Relaxed point defects in Ni13Pt2 (P-1)

Each is one defect in a periodic cell, named by the atoms that it adds and removes. Nearby atoms may have rearranged, and its site needn't be the most stable one. Unless it was free, the lattice is the bulk crystal's, which may come from another functional.

One interstitial P atom (Ni65PPt10, net moment 50.8 μB), relaxed in r2SCAN with the lattice free:
76
Lattice="-7.1553 1.849 6.1943 -5.7544 4.7258 -6.1644 -1.6162 -8.4357 -6.1975" pbc="T T T"
Ni -6.611 -2.303 -10.433
Ni -5.204 -5.096 -8.803
Pt -5.841 -0.971 -8.482
Ni -6.631 -3.282 -8.03
Ni -7.294 0.958 -7.631
Ni -8.028 -1.415 -7.259
Ni -8.783 -3.74 -6.912
Ni -4.444 -3.748 -6.929
Ni -5.195 -6.087 -6.509
Ni -9.439 0.502 -6.486
Ni -5.099 0.499 -6.497
Ni -5.859 -1.863 -6.153
Ni -10.193 -1.86 -6.125
Ni -5.765 4.707 -6.123
Ni -6.629 -4.241 -5.784
Ni -6.524 2.355 -5.768
Ni -3.025 -6.586 -5.367
Ni -7.275 0.032 -5.36
Ni -11.606 0.004 -5.315
Ni -12.369 -2.311 -4.999
Ni -8.026 -2.32 -5.006
Ni -3.685 -2.319 -5.023
Ni -7.935 4.267 -4.993
Ni -4.408 -4.729 -4.655
Ni -8.772 -4.698 -4.633
Ni -8.669 1.903 -4.63
Ni -4.329 1.885 -4.633
Ni -5.193 -7.036 -4.259
Ni -5.083 -0.462 -4.251
Ni -9.442 -0.441 -4.238
Pt -10.23 -2.759 -3.786
Pt -5.841 -2.823 -3.84
Pt -10.126 3.828 -3.766
Pt -5.79 3.822 -3.781
Ni -6.611 -5.223 -3.482
Ni -2.278 -5.214 -3.495
Ni -10.869 1.385 -3.465
Ni -6.521 1.391 -3.47
Ni -7.269 -0.946 -3.018
Ni -8.013 -3.256 -2.582
Ni -3.681 -3.259 -2.613
Ni -12.265 3.335 -2.596
Ni -7.924 3.356 -2.593
Pt -8.744 -5.699 -2.301
Pt -4.414 -5.698 -2.308
Pt -4.308 0.885 -2.295
Pt -8.7 0.959 -2.264
Ni -9.455 -1.413 -1.829
Ni -5.098 -1.435 -1.845
Ni -9.348 5.165 -1.811
Ni -10.225 -3.776 -1.458
Ni -5.878 -3.749 -1.437
Ni -10.136 2.849 -1.422
Ni -5.773 2.814 -1.444
Ni -6.605 -6.14 -1.082
Ni -10.854 0.442 -1.065
Ni -6.519 0.415 -1.068
Ni -2.171 0.431 -1.083
P -7.244 -1.967 -0.716
Ni -2.933 -1.893 -0.749
Ni -11.516 4.704 -0.717
Ni -8.023 -4.248 -0.314
Ni -7.912 2.359 -0.292
Ni -8.664 -0.041 0.052
Ni -4.335 -0.002 0.052
Ni -9.44 -2.382 0.409
Ni -5.109 -2.366 0.408
Ni -9.347 4.209 0.429
Ni -10.087 1.864 0.843
Ni -5.759 1.862 0.836
Ni -6.511 -0.461 1.187
Ni -7.252 -2.828 1.513
Ni -7.911 1.401 1.945
Pt -8.713 -0.896 2.404
Ni -9.333 3.221 2.718
Ni -7.93 0.426 4.348
